Relaxed crystal structures

FeNiSi (Pnma), no spin, relaxed in r2SCAN:
{"group": "Pnma", "cell": {"a": 4.903, "b": 3.664, "c": 7.023}, "sites": [["Fe", "4c", 0.0365, 0.25, 0.7128], ["Ni", "4c", 0.173, 0.25, 0.0631], ["Si", "4c", 0.7087, 0.25, 0.1115]]}

FeNiSi (Pnma), relaxed in PBEsol:
{"group": "Pnma", "cell": {"a": 5.201, "b": 3.628, "c": 6.87}, "sites": [["Fe", "4c", 0.0388, 0.25, 0.6955], ["Ni", "4c", 0.1558, 0.25, 0.0579], ["Si", "4c", 0.7283, 0.25, 0.1204]]}

Co2NiSi (I-4m2), relaxed in r2SCAN:
{"group": "I-4m2", "cell": {"a": 3.561, "c": 6.63}, "sites": [["Si", "2a", 0, 0, 0], ["Co", "2b", 0, 0, 0.5], ["Co", "2c", 0, 0.5, 0.25], ["Ni", "2d", 0, 0.5, 0.75]]}

FeNiSi (Pnma), relaxed in PBEsol:
{"group": "Pnma", "cell": {"a": 4.808, "b": 3.753, "c": 6.962}, "sites": [["Ni", "4c", 0.0311, 0.25, 0.7217], ["Fe", "4c", 0.1794, 0.25, 0.0686], ["Si", "4c", 0.7029, 0.25, 0.0992]]}

CrNiSi (Pnma), relaxed in r2SCAN:
{"group": "Pnma", "cell": {"a": 5.879, "b": 3.684, "c": 6.808}, "sites": [["Cr", "4c", 0.0178, 0.25, 0.6774], ["Ni", "4c", 0.1542, 0.25, 0.0624], ["Si", "4c", 0.7741, 0.25, 0.1231]]}

FeNi3Si2 (Pmc21), relaxed in r2SCAN:
{"group": "Pmc2_1", "cell": {"a": 3.744, "b": 7.043, "c": 4.922}, "sites": [["Fe", "2a", 0, 0.4671, 0.04], ["Ni", "2b", 0.5, 0.044, 0.9559], ["Ni", "2a", 0, 0.8155, 0.1681], ["Ni", "2b", 0.5, 0.6946, 0.8229], ["Si", "2a", 0, 0.8599, 0.7028], ["Si", "2b", 0.5, 0.6362, 0.284]]}

Fe3Ni2Si3 (P63/mcm), relaxed in r2SCAN:
{"group": "P6_3/mcm", "cell": {"a": 6.662, "c": 4.685}, "sites": [["Ni", "4d", "1/3", "2/3", 0], ["Fe", "6g", 0.2403, 0, 0.25], ["Si", "6g", 0.602, 0, 0.25]]}

Fe2Ni3Si3 (Cmcm), relaxed in r2SCAN:
{"group": "Cmcm", "cell": {"a": 11.423, "b": 6.739, "c": 4.659}, "sites": [["Ni", "8e", 0.3322, 0, 0], ["Ni", "4c", 0, 0.2574, 0.25], ["Fe", "8g", 0.1183, 0.8859, 0.25], ["Si", "4c", 0, 0.6049, 0.25], ["Si", "8g", 0.302, 0.7022, 0.25]]}

Fe5Ni5Si6 (Amm2), relaxed in PBEsol:
{"group": "Amm2", "cell": {"a": 4.623, "b": 11.431, "c": 6.626}, "sites": [["Ni", "8f", 0.25, 0.3335, 0], ["Ni", "2a", 0, 0, 0.2422], ["Fe", "4d", 0, 0.121, 0.8792], ["Fe", "2b", 0.5, 0, 0.7527], ["Fe", "4e", 0.5, 0.1215, 0.1191], ["Si", "2a", 0, 0, 0.6055], ["Si", "4d", 0, 0.3029, 0.6981], ["Si", "2b", 0.5, 0, 0.3936], ["Si", "4e", 0.5, 0.3022, 0.3013]]}

Fe11Ni9Si12 (Amm2), relaxed in PBEsol:
{"group": "Amm2", "cell": {"a": 9.258, "b": 11.45, "c": 6.614}, "sites": [["Ni", "8f", 0.1249, 0.3337, 0.0026], ["Ni", "8f", 0.3749, 0.3337, 0], ["Ni", "2a", 0, 0, 0.2427], ["Fe", "4d", 0, 0.1215, 0.8811], ["Fe", "2b", 0.5, 0, 0.2382], ["Fe", "4e", 0.5, 0.1204, 0.88], ["Fe", "4c", 0.2511, 0, 0.758], ["Fe", "8f", 0.2497, 0.1209, 0.1217], ["Si", "2a", 0, 0, 0.608], ["Si", "4d", 0, 0.3027, 0.7005], ["Si", "2b", 0.5, 0, 0.6044], ["Si", "4e", 0.5, 0.3021, 0.6979], ["Si", "4c", 0.2498, 0, 0.3962], ["Si", "8f", 0.2498, 0.3022, 0.3034]]}

Fe3Ni2Si3 (P63/mcm), relaxed in PBEsol:
{"group": "P6_3/mcm", "cell": {"a": 6.612, "c": 4.632}, "sites": [["Ni", "4d", "1/3", "2/3", 0], ["Fe", "6g", 0.2409, 0, 0.25], ["Si", "6g", 0.6044, 0, 0.25]]}

Fe5Ni5Si6 (Amm2), relaxed in r2SCAN:
{"group": "Amm2", "cell": {"a": 4.69, "b": 11.492, "c": 6.677}, "sites": [["Ni", "8f", 0.25, 0.333, 0], ["Ni", "2a", 0, 0, 0.2497], ["Fe", "4d", 0, 0.1174, 0.8777], ["Fe", "2b", 0.5, 0, 0.7594], ["Fe", "4e", 0.5, 0.1212, 0.1167], ["Si", "2a", 0, 0, 0.5986], ["Si", "4d", 0, 0.3027, 0.699], ["Si", "2b", 0.5, 0, 0.3955], ["Si", "4e", 0.5, 0.3004, 0.299]]}
